Relaxed structures from a DFT study of interstitial S at the basal ⟨a⟩ edge dislocation in Ru (P63/mmc)

They can include metastable forms and reference structures, such as a clean host or a free molecule. Learned potentials proposed many of the starting structures, and made any amorphous part.

The defect in the dipole's cell (Ru744S), relaxed in PBEsol with the first 498 atoms held:
745
Lattice="41.8698 0 0 0.0729 25.5336 2.3305 0 0 9.3219" pbc="T T T"
Ru 9.901 5.577 0.554
Ru 4.471 1.298 0.74
Ru 15.733 1.311 0.733
Ru 7.262 1.406 0.698
Ru 10.095 1.443 0.69
Ru 12.938 1.419 0.696
Ru 4.173 5.471 0.749
Ru 16.022 5.474 0.738
Ru 7.103 5.578 0.681
Ru 13.245 5.621 0.669
Ru 37.989 0.869 0.803
Ru 40.768 1.008 0.784
Ru 1.676 1.15 0.764
Ru 18.534 1.159 0.763
Ru 29.698 4.915 0.788
Ru 32.416 4.92 0.789
Ru 26.981 4.971 0.786
Ru 35.134 4.976 0.785
Ru 24.264 5.072 0.781
Ru 37.849 5.077 0.781
Ru 21.541 5.201 0.775
Ru 40.57 5.202 0.775
Ru 1.43 5.335 0.768
Ru 18.815 5.339 0.767
Ru 8.628 3.496 1.405
Ru 11.547 3.532 1.365
Ru 0.19 3.17 1.537
Ru 20.036 3.173 1.536
Ru 2.963 3.311 1.514
Ru 17.249 3.324 1.504
Ru 5.788 3.47 1.456
Ru 14.428 3.473 1.461
Ru 31.063 7.032 1.546
Ru 25.691 7.139 1.548
Ru 28.376 7.061 1.546
Ru 33.751 7.065 1.547
Ru 36.436 7.144 1.549
Ru 36.339 11.405 1.531
Ru 38.963 11.541 1.546
Ru 38.817 15.85 1.534
Ru 36.548 2.911 1.566
Ru 39.3 3.033 1.553
Ru 23.013 7.254 1.551
Ru 39.115 7.257 1.551
Ru 20.35 7.39 1.56
Ru 41.782 7.389 1.557
Ru 2.553 7.53 1.575
Ru 17.712 7.539 1.58
Ru 5.15 7.698 1.622
Ru 15.136 7.723 1.636
Ru 20.576 11.691 1.563
Ru 41.578 11.687 1.561
Ru 2.316 11.837 1.58
Ru 17.971 11.848 1.583
Ru 4.92 11.984 1.602
Ru 15.368 11.998 1.605
Ru 7.533 12.089 1.621
Ru 10.146 12.115 1.636
Ru 12.755 12.094 1.623
Ru 41.43 16 1.55
Ru 2.19 16.139 1.56
Ru 18.112 16.15 1.561
Ru 4.835 16.262 1.568
Ru 7.493 16.35 1.574
Ru 15.468 16.273 1.569
Ru 10.153 16.38 1.577
Ru 12.812 16.356 1.575
Ru 7.663 7.888 1.708
Ru 12.62 7.874 1.74
Ru 10.159 7.818 1.769
Ru 11.422 5.6 2.842
Ru 8.68 5.588 2.918
Ru 8.665 1.425 3.028
Ru 11.523 1.447 3.008
Ru 14.332 1.374 3.049
Ru 5.598 5.536 3.048
Ru 36.601 0.806 3.144
Ru 39.378 0.937 3.123
Ru 0.287 1.079 3.105
Ru 19.927 1.083 3.104
Ru 3.072 1.224 3.084
Ru 17.135 1.235 3.081
Ru 5.876 1.366 3.051
Ru 28.34 4.937 3.118
Ru 31.057 4.91 3.119
Ru 33.775 4.941 3.117
Ru 25.622 5.018 3.114
Ru 36.492 5.023 3.114
Ru 22.904 5.135 3.109
Ru 39.209 5.138 3.109
Ru 0.062 5.268 3.103
Ru 20.179 5.269 3.102
Ru 2.804 5.402 3.094
Ru 17.424 5.408 3.087
Ru 14.637 5.551 3.055
Ru 31.069 9.156 3.08
Ru 33.728 9.185 3.083
Ru 36.386 9.271 3.089
Ru 23.11 9.389 3.096
Ru 39.031 9.393 3.096
Ru 20.483 9.535 3.108
Ru 41.662 9.532 3.106
Ru 2.405 9.682 3.123
Ru 17.877 9.694 3.126
Ru 38.906 13.695 3.076
Ru 41.514 13.845 3.095
Ru 2.259 13.991 3.11
Ru 18.035 14.002 3.112
Ru 4.883 14.128 3.126
Ru 15.413 14.139 3.127
Ru 7.516 14.218 3.138
Ru 12.781 14.225 3.141
Ru 10.149 14.255 3.145
Ru 41.309 18.143 3.099
Ru 2.106 18.274 3.105
Ru 4.784 18.389 3.108
Ru 15.529 18.399 3.109
Ru 7.47 18.469 3.11
Ru 10.157 18.503 3.111
Ru 12.845 18.476 3.11
Ru 41.029 22.362 3.119
Ru 1.918 22.499 3.104
Ru 4.67 22.621 3.091
Ru 15.664 22.633 3.09
Ru 7.418 22.709 3.08
Ru 10.166 22.745 3.076
Ru 12.916 22.717 3.08
Ru 4.992 9.849 3.151
Ru 15.295 9.866 3.158
Ru 7.577 9.971 3.202
Ru 10.145 9.992 3.228
Ru 12.716 9.982 3.209
Ru 10.095 3.496 3.707
Ru 12.965 3.523 3.729
Ru 4.374 3.387 3.818
Ru 15.847 3.402 3.819
Ru 7.219 3.535 3.766
Ru 6.004 24.78 3.836
Ru 14.339 24.794 3.835
Ru 8.776 24.852 3.818
Ru 11.563 24.857 3.816
Ru 35.174 2.863 3.902
Ru 37.924 2.969 3.89
Ru 21.42 3.101 3.875
Ru 40.679 3.101 3.876
Ru 1.574 3.241 3.858
Ru 18.645 3.248 3.851
Ru 29.719 7.038 3.877
Ru 32.407 7.041 3.877
Ru 27.032 7.095 3.877
Ru 35.094 7.098 3.878
Ru 24.351 7.192 3.88
Ru 37.776 7.198 3.88
Ru 21.679 7.32 3.885
Ru 40.451 7.322 3.884
Ru 1.236 7.458 3.894
Ru 19.028 7.463 3.896
Ru 3.858 7.61 3.922
Ru 16.419 7.627 3.931
Ru 37.652 11.47 3.869
Ru 40.271 11.614 3.884
Ru 1.012 11.762 3.901
Ru 19.273 11.769 3.903
Ru 3.618 11.914 3.922
Ru 16.671 11.926 3.925
Ru 6.225 12.043 3.942
Ru 14.065 12.057 3.946
Ru 40.121 15.926 3.873
Ru 0.873 16.07 3.886
Ru 3.511 16.205 3.895
Ru 16.792 16.215 3.895
Ru 6.163 16.311 3.901
Ru 14.141 16.321 3.902
Ru 8.823 16.374 3.906
Ru 11.482 16.376 3.906
Ru 39.795 20.197 3.889
Ru 0.649 20.329 3.881
Ru 3.369 20.455 3.876
Ru 16.955 20.466 3.876
Ru 6.086 20.557 3.871
Ru 8.803 20.618 3.868
Ru 11.521 20.618 3.868
Ru 14.239 20.567 3.871
Ru 39.541 24.381 3.892
Ru 0.451 24.524 3.873
Ru 3.228 24.663 3.855
Ru 17.116 24.674 3.852
Ru 6.408 7.809 3.983
Ru 13.884 7.835 4.021
Ru 8.841 12.116 3.961
Ru 11.449 12.112 3.962
Ru 8.9 7.882 4.086
Ru 11.399 7.853 4.086
Ru 10.269 5.571 5.209
Ru 13.051 5.58 5.301
Ru 40.768 1.008 5.445
Ru 1.677 1.151 5.426
Ru 18.533 1.158 5.423
Ru 4.471 1.296 5.399
Ru 15.732 1.314 5.398
Ru 7.263 1.408 5.362
Ru 10.099 1.441 5.35
Ru 12.938 1.415 5.354
Ru 29.699 4.918 5.45
Ru 32.417 4.917 5.449
Ru 26.981 4.971 5.446
Ru 35.133 4.976 5.447
Ru 24.264 5.072 5.442
Ru 37.85 5.078 5.442
Ru 21.542 5.2 5.436
Ru 40.57 5.203 5.437
Ru 1.424 5.335 5.429
Ru 18.805 5.34 5.428
Ru 4.2 5.466 5.408
Ru 16.055 5.485 5.403
Ru 6.974 5.611 5.356
Ru 32.398 9.161 5.412
Ru 35.058 9.222 5.416
Ru 24.429 9.324 5.422
Ru 37.711 9.328 5.423
Ru 21.794 9.461 5.431
Ru 40.349 9.462 5.431
Ru 1.101 9.605 5.444
Ru 19.177 9.613 5.447
Ru 37.604 13.618 5.395
Ru 40.21 13.77 5.416
Ru 0.951 13.918 5.433
Ru 19.341 13.926 5.434
Ru 3.57 14.062 5.449
Ru 39.986 18.074 5.423
Ru 0.77 18.21 5.434
Ru 3.444 18.335 5.437
Ru 16.87 18.346 5.438
Ru 6.126 18.435 5.439
Ru 14.188 18.442 5.44
Ru 8.813 18.493 5.441
Ru 11.502 18.498 5.441
Ru 0.54 22.431 5.442
Ru 3.295 22.563 5.428
Ru 17.041 22.574 5.428
Ru 6.044 22.671 5.416
Ru 8.793 22.734 5.408
Ru 11.54 22.739 5.406
Ru 14.29 22.681 5.415
Ru 37.99 0.869 5.463
Ru 3.703 9.761 5.466
Ru 16.585 9.782 5.469
Ru 6.28 9.925 5.505
Ru 14.003 9.938 5.516
Ru 16.725 14.076 5.45
Ru 6.198 14.183 5.463
Ru 8.833 14.246 5.474
Ru 14.098 14.19 5.466
Ru 11.465 14.251 5.474
Ru 39.644 22.291 5.46
Ru 8.864 9.995 5.552
Ru 11.425 9.997 5.553
Ru 8.654 3.524 6.037
Ru 5.778 3.46 6.131
Ru 11.563 3.492 6.06
Ru 14.411 3.491 6.104
Ru 10.173 24.868 6.145
Ru 36.549 2.911 6.227
Ru 39.301 3.033 6.214
Ru 0.189 3.17 6.199
Ru 20.034 3.174 6.195
Ru 2.968 3.313 6.171
Ru 17.253 3.323 6.17
Ru 31.063 7.032 6.207
Ru 25.691 7.139 6.209
Ru 28.375 7.061 6.207
Ru 33.75 7.065 6.208
Ru 36.436 7.144 6.209
Ru 23.013 7.254 6.212
Ru 39.115 7.258 6.212
Ru 20.35 7.39 6.219
Ru 41.782 7.389 6.219
Ru 2.556 7.528 6.234
Ru 17.717 7.541 6.242
Ru 36.338 11.404 6.192
Ru 38.963 11.541 6.207
Ru 20.576 11.691 6.224
Ru 41.578 11.687 6.222
Ru 2.316 11.837 6.241
Ru 17.971 11.849 6.244
Ru 38.818 15.85 6.194
Ru 41.43 15.999 6.211
Ru 2.19 16.139 6.221
Ru 18.112 16.15 6.222
Ru 4.835 16.262 6.229
Ru 7.493 16.349 6.235
Ru 15.468 16.273 6.23
Ru 10.152 16.38 6.238
Ru 12.812 16.356 6.235
Ru 41.158 20.264 6.215
Ru 2.01 20.394 6.209
Ru 4.727 20.509 6.204
Ru 15.597 20.52 6.204
Ru 7.445 20.594 6.2
Ru 10.162 20.626 6.198
Ru 12.879 20.6 6.2
Ru 38.146 24.308 6.234
Ru 40.931 24.453 6.213
Ru 1.84 24.595 6.194
Ru 18.507 24.604 6.193
Ru 4.617 24.726 6.174
Ru 15.727 24.736 6.174
Ru 7.388 24.823 6.159
Ru 12.949 24.831 6.153
Ru 5.148 7.696 6.282
Ru 15.139 7.734 6.302
Ru 4.92 11.984 6.263
Ru 15.369 11.998 6.266
Ru 7.533 12.088 6.28
Ru 10.145 12.115 6.297
Ru 12.755 12.094 6.286
Ru 10.139 7.82 6.431
Ru 7.669 7.877 6.381
Ru 12.633 7.89 6.387
Ru 8.727 5.606 7.514
Ru 11.46 5.591 7.553
Ru 3.073 1.223 7.745
Ru 17.135 1.237 7.741
Ru 5.872 1.363 7.715
Ru 8.673 1.441 7.674
Ru 11.529 1.432 7.689
Ru 14.325 1.382 7.705
Ru 5.578 5.539 7.727
Ru 14.614 5.551 7.693
Ru 31.068 9.156 7.74
Ru 33.728 9.184 7.744
Ru 38.906 13.695 7.737
Ru 7.418 22.709 7.742
Ru 10.167 22.744 7.737
Ru 12.915 22.716 7.74
Ru 36.601 0.808 7.803
Ru 39.378 0.937 7.785
Ru 0.286 1.079 7.766
Ru 19.926 1.083 7.765
Ru 28.34 4.937 7.779
Ru 31.057 4.91 7.78
Ru 33.775 4.941 7.779
Ru 25.622 5.018 7.775
Ru 36.492 5.023 7.775
Ru 22.904 5.135 7.77
Ru 39.209 5.138 7.77
Ru 0.06 5.268 7.764
Ru 20.178 5.269 7.763
Ru 2.807 5.401 7.752
Ru 17.427 5.41 7.752
Ru 36.386 9.271 7.75
Ru 23.109 9.389 7.757
Ru 39.031 9.393 7.757
Ru 20.483 9.535 7.768
Ru 41.662 9.532 7.768
Ru 2.405 9.682 7.783
Ru 17.878 9.694 7.788
Ru 4.992 9.846 7.812
Ru 15.296 9.871 7.82
Ru 41.515 13.844 7.756
Ru 2.259 13.991 7.771
Ru 18.035 14.002 7.772
Ru 4.883 14.127 7.786
Ru 15.413 14.14 7.789
Ru 7.516 14.219 7.8
Ru 12.781 14.225 7.801
Ru 10.149 14.255 7.806
Ru 41.309 18.143 7.761
Ru 2.105 18.275 7.767
Ru 4.785 18.389 7.769
Ru 15.53 18.399 7.77
Ru 7.469 18.47 7.771
Ru 10.158 18.503 7.772
Ru 12.845 18.476 7.771
Ru 41.028 22.362 7.781
Ru 1.919 22.499 7.765
Ru 4.671 22.622 7.751
Ru 15.664 22.633 7.752
Ru 7.572 9.978 7.861
Ru 10.147 9.992 7.889
Ru 12.711 9.979 7.872
Ru 7.233 3.523 8.403
Ru 10.09 3.501 8.373
Ru 12.978 3.547 8.415
Ru 21.419 3.101 8.536
Ru 40.678 3.101 8.538
Ru 1.576 3.241 8.517
Ru 18.647 3.249 8.515
Ru 4.365 3.387 8.488
Ru 15.836 3.402 8.469
Ru 29.719 7.039 8.538
Ru 32.407 7.04 8.538
Ru 27.032 7.094 8.539
Ru 35.094 7.1 8.539
Ru 24.351 7.193 8.541
Ru 37.776 7.197 8.541
Ru 21.679 7.32 8.545
Ru 40.451 7.322 8.545
Ru 37.652 11.469 8.53
Ru 40.271 11.614 8.545
Ru 40.12 15.926 8.534
Ru 0.873 16.071 8.547
Ru 39.789 20.197 8.549
Ru 0.649 20.33 8.542
Ru 3.37 20.455 8.537
Ru 16.956 20.466 8.537
Ru 6.086 20.557 8.532
Ru 8.803 20.615 8.529
Ru 11.521 20.622 8.529
Ru 14.238 20.566 8.532
Ru 0.45 24.524 8.534
Ru 3.229 24.663 8.515
Ru 17.116 24.675 8.513
Ru 6.003 24.781 8.498
Ru 8.778 24.85 8.479
Ru 14.338 24.793 8.495
Ru 11.565 24.858 8.479
Ru 35.175 2.863 8.563
Ru 37.923 2.969 8.551
Ru 1.237 7.458 8.554
Ru 19.03 7.463 8.559
Ru 3.858 7.607 8.583
Ru 16.42 7.631 8.595
Ru 1.012 11.762 8.562
Ru 19.273 11.769 8.564
Ru 3.618 11.912 8.583
Ru 16.671 11.928 8.587
Ru 6.224 12.047 8.604
Ru 8.841 12.112 8.62
Ru 11.449 12.118 8.625
Ru 14.064 12.053 8.607
Ru 3.511 16.204 8.556
Ru 16.792 16.216 8.557
Ru 6.163 16.312 8.562
Ru 14.141 16.32 8.564
Ru 8.823 16.373 8.567
Ru 11.483 16.377 8.567
Ru 39.541 24.382 8.554
Ru 6.411 7.811 8.66
Ru 13.888 7.837 8.66
Ru 8.905 7.877 8.739
Ru 11.405 7.865 8.753
Ru 32.398 9.162 10.073
Ru 35.058 9.221 10.077
Ru 24.429 9.323 10.083
Ru 37.71 9.328 10.084
Ru 21.794 9.461 10.093
Ru 40.349 9.461 10.092
Ru 1.102 9.605 10.105
Ru 19.177 9.613 10.107
Ru 3.701 9.763 10.126
Ru 16.581 9.779 10.133
Ru 37.604 13.62 10.057
Ru 40.21 13.77 10.077
Ru 0.951 13.918 10.094
Ru 19.341 13.926 10.095
Ru 3.57 14.063 10.11
Ru 16.725 14.075 10.112
Ru 6.198 14.181 10.124
Ru 8.833 14.248 10.134
Ru 11.465 14.249 10.136
Ru 14.098 14.192 10.126
Ru 39.985 18.074 10.086
Ru 0.77 18.21 10.094
Ru 3.444 18.335 10.098
Ru 16.87 18.346 10.099
Ru 6.126 18.434 10.101
Ru 14.188 18.444 10.101
Ru 8.813 18.495 10.102
Ru 11.502 18.497 10.102
Ru 39.642 22.291 10.123
Ru 0.54 22.431 10.102
Ru 3.295 22.563 10.089
Ru 17.041 22.575 10.089
Ru 6.044 22.671 10.077
Ru 8.793 22.735 10.068
Ru 11.541 22.739 10.069
Ru 14.289 22.68 10.076
Ru 6.283 9.923 10.167
Ru 14.004 9.938 10.177
Ru 8.863 10.001 10.21
Ru 11.424 9.991 10.218
Ru 4.617 24.724 10.837
Ru 15.725 24.739 10.833
Ru 7.392 24.823 10.816
Ru 12.953 24.833 10.817
Ru 10.167 24.869 10.807
Ru 41.159 20.264 10.876
Ru 2.01 20.394 10.87
Ru 4.728 20.509 10.865
Ru 15.597 20.52 10.865
Ru 7.445 20.593 10.861
Ru 10.162 20.626 10.859
Ru 12.88 20.6 10.861
Ru 38.145 24.309 10.896
Ru 40.932 24.453 10.874
Ru 1.84 24.595 10.855
Ru 18.506 24.604 10.854
Ru 29.667 0.633 0.802
Ru 26.91 0.701 0.793
Ru 32.453 0.681 0.813
Ru 35.23 0.769 0.808
Ru 24.105 0.863 0.788
Ru 21.32 1.013 0.778
Ru 22.804 3.03 1.546
Ru 28.43 11.29 1.533
Ru 31.069 11.266 1.529
Ru 33.709 11.314 1.531
Ru 25.799 11.382 1.542
Ru 28.464 15.504 1.504
Ru 31.053 15.481 1.502
Ru 25.881 15.632 1.54
Ru 33.626 15.578 1.525
Ru 36.211 15.709 1.534
Ru 23.312 15.83 1.545
Ru 28.313 2.797 1.567
Ru 31.05 2.779 1.566
Ru 33.801 2.829 1.567
Ru 25.569 2.891 1.555
Ru 23.18 11.528 1.551
Ru 20.72 15.999 1.555
Ru 30.333 19.817 1.828
Ru 28.552 17.61 3.008
Ru 30.997 17.576 3.006
Ru 31.062 0.648 3.131
Ru 28.293 0.656 3.13
Ru 33.845 0.725 3.14
Ru 25.508 0.782 3.122
Ru 22.711 0.94 3.113
Ru 28.407 9.173 3.09
Ru 25.749 9.257 3.092
Ru 28.445 13.407 3.068
Ru 31.065 13.388 3.065
Ru 33.684 13.445 3.064
Ru 25.836 13.51 3.075
Ru 36.292 13.561 3.07
Ru 23.236 13.678 3.083
Ru 20.638 13.843 3.097
Ru 33.495 17.711 3.053
Ru 26.023 17.783 3.061
Ru 36.048 17.865 3.081
Ru 23.462 17.987 3.082
Ru 38.662 17.996 3.093
Ru 20.842 18.146 3.098
Ru 18.195 18.284 3.105
Ru 35.53 22.11 3.149
Ru 23.922 22.223 3.115
Ru 38.289 22.228 3.129
Ru 21.165 22.371 3.11
Ru 18.409 22.512 3.101
Ru 32.748 22.011 3.164
Ru 26.774 22.052 3.166
Ru 29.781 21.894 3.252
Ru 29.762 15.491 3.829
Ru 27.178 15.581 3.839
Ru 26.941 2.838 3.892
Ru 29.682 2.78 3.899
Ru 32.423 2.799 3.896
Ru 24.188 2.961 3.881
Ru 27.113 11.33 3.869
Ru 29.75 11.269 3.862
Ru 32.389 11.284 3.862
Ru 35.024 11.36 3.865
Ru 24.487 11.454 3.877
Ru 21.874 11.607 3.888
Ru 32.344 15.51 3.85
Ru 34.916 15.643 3.859
Ru 24.607 15.741 3.868
Ru 37.507 15.781 3.868
Ru 22.021 15.919 3.881
Ru 19.415 16.076 3.89
Ru 34.359 19.969 3.934
Ru 25.115 20.058 3.896
Ru 37.108 20.067 3.902
Ru 22.359 20.197 3.886
Ru 19.657 20.341 3.879
Ru 28.332 24.038 3.926
Ru 31.17 24.045 3.904
Ru 25.482 24.221 3.877
Ru 34.004 24.154 3.914
Ru 36.78 24.26 3.905
Ru 22.675 24.387 3.878
Ru 19.895 24.534 3.866
Ru 27.873 19.865 3.962
Ru 31.643 19.858 4.031
Ru 29.725 17.639 5.291
Ru 24.104 0.866 5.448
Ru 21.317 1.013 5.439
Ru 27.077 9.209 5.421
Ru 29.737 9.152 5.418
Ru 29.754 13.395 5.394
Ru 32.374 13.412 5.399
Ru 27.14 13.465 5.4
Ru 34.988 13.502 5.398
Ru 24.534 13.597 5.406
Ru 21.94 13.763 5.42
Ru 32.235 17.641 5.36
Ru 27.282 17.681 5.365
Ru 34.752 17.796 5.396
Ru 24.748 17.906 5.39
Ru 37.35 17.93 5.418
Ru 22.156 18.072 5.423
Ru 19.523 18.217 5.432
Ru 25.31 22.155 5.447
Ru 22.546 22.297 5.445
Ru 19.783 22.444 5.434
Ru 29.678 0.632 5.464
Ru 26.901 0.705 5.454
Ru 32.46 0.689 5.47
Ru 35.233 0.771 5.469
Ru 31.343 21.97 5.5
Ru 34.141 22.063 5.493
Ru 36.913 22.165 5.466
Ru 28.296 21.874 5.583
Ru 28.313 2.793 6.226
Ru 31.052 2.781 6.23
Ru 33.803 2.831 6.229
Ru 25.567 2.893 6.218
Ru 22.803 3.031 6.208
Ru 28.431 11.292 6.194
Ru 31.069 11.269 6.189
Ru 33.708 11.314 6.193
Ru 25.8 11.382 6.202
Ru 23.18 11.529 6.212
Ru 28.476 15.538 6.165
Ru 31.045 15.508 6.161
Ru 25.89 15.644 6.186
Ru 33.625 15.576 6.186
Ru 36.21 15.71 6.194
Ru 23.318 15.835 6.207
Ru 20.722 15.999 6.216
Ru 26.388 19.948 6.191
Ru 35.75 20.011 6.241
Ru 23.726 20.124 6.215
Ru 38.456 20.124 6.227
Ru 21.003 20.272 6.21
Ru 18.304 20.405 6.209
Ru 29.776 24.038 6.233
Ru 26.904 24.124 6.215
Ru 32.601 24.116 6.24
Ru 35.394 24.202 6.242
Ru 24.073 24.315 6.212
Ru 21.285 24.459 6.203
Ru 32.983 19.928 6.306
Ru 30.255 19.832 6.365
Ru 28.406 9.171 7.749
Ru 28.445 13.41 7.724
Ru 31.066 13.394 7.722
Ru 33.682 13.448 7.727
Ru 25.835 13.521 7.731
Ru 36.292 13.561 7.731
Ru 23.236 13.677 7.745
Ru 28.528 17.623 7.65
Ru 30.975 17.605 7.678
Ru 33.488 17.707 7.705
Ru 26.028 17.788 7.69
Ru 36.044 17.867 7.743
Ru 23.458 17.983 7.743
Ru 28.295 0.645 7.784
Ru 31.054 0.652 7.812
Ru 33.845 0.728 7.802
Ru 25.511 0.786 7.793
Ru 22.712 0.941 7.775
Ru 25.749 9.257 7.754
Ru 20.638 13.843 7.758
Ru 38.661 17.996 7.754
Ru 20.843 18.148 7.759
Ru 18.195 18.283 7.766
Ru 29.984 21.982 7.815
Ru 32.727 22.033 7.837
Ru 26.618 22.085 7.774
Ru 35.541 22.107 7.808
Ru 23.935 22.224 7.783
Ru 38.287 22.229 7.791
Ru 21.155 22.369 7.771
Ru 18.411 22.511 7.762
Ru 28.246 20.167 7.965
Ru 24.188 2.96 8.543
Ru 27.114 11.331 8.527
Ru 29.749 11.27 8.521
Ru 32.389 11.282 8.52
Ru 35.023 11.36 8.526
Ru 24.488 11.451 8.537
Ru 21.874 11.607 8.549
Ru 29.76 15.482 8.483
Ru 32.337 15.524 8.506
Ru 27.181 15.579 8.489
Ru 34.915 15.645 8.523
Ru 24.605 15.743 8.529
Ru 37.506 15.78 8.528
Ru 22.021 15.919 8.541
Ru 22.378 20.199 8.544
Ru 19.653 20.34 8.541
Ru 28.335 24.023 8.539
Ru 22.676 24.389 8.537
Ru 19.892 24.535 8.528
Ru 26.946 2.838 8.552
Ru 29.678 2.775 8.559
Ru 32.424 2.799 8.56
Ru 19.415 16.075 8.551
Ru 25.058 20.028 8.561
Ru 34.35 19.97 8.595
Ru 37.105 20.066 8.564
Ru 31.212 24.094 8.591
Ru 25.46 24.243 8.556
Ru 34.006 24.162 8.572
Ru 36.784 24.261 8.567
Ru 31.634 19.877 8.653
Ru 29.749 17.534 10.001
Ru 27.238 17.624 9.998
Ru 32.222 17.648 10.009
Ru 27.077 9.21 10.082
Ru 29.737 9.153 10.079
Ru 29.754 13.386 10.055
Ru 32.377 13.408 10.055
Ru 27.135 13.457 10.056
Ru 34.988 13.503 10.059
Ru 24.533 13.599 10.067
Ru 21.938 13.761 10.081
Ru 34.756 17.797 10.058
Ru 24.745 17.9 10.073
Ru 37.348 17.931 10.079
Ru 22.152 18.066 10.082
Ru 19.523 18.218 10.093
S 28.415 19.6 10.077
Ru 28.283 21.943 10.121
Ru 25.31 22.14 10.118
Ru 34.145 22.069 10.147
Ru 36.916 22.165 10.129
Ru 22.54 22.3 10.103
Ru 19.783 22.444 10.096
Ru 31.356 21.97 10.176
Ru 33.042 19.909 10.945
Ru 35.749 20.013 10.903
Ru 23.696 20.121 10.873
Ru 38.46 20.123 10.889
Ru 21.006 20.271 10.87
Ru 18.302 20.406 10.87
Ru 29.748 23.987 10.912
Ru 26.922 24.108 10.875
Ru 32.607 24.11 10.908
Ru 35.393 24.205 10.901
Ru 24.07 24.31 10.873
Ru 21.287 24.462 10.864
Ru 26.369 19.97 10.958
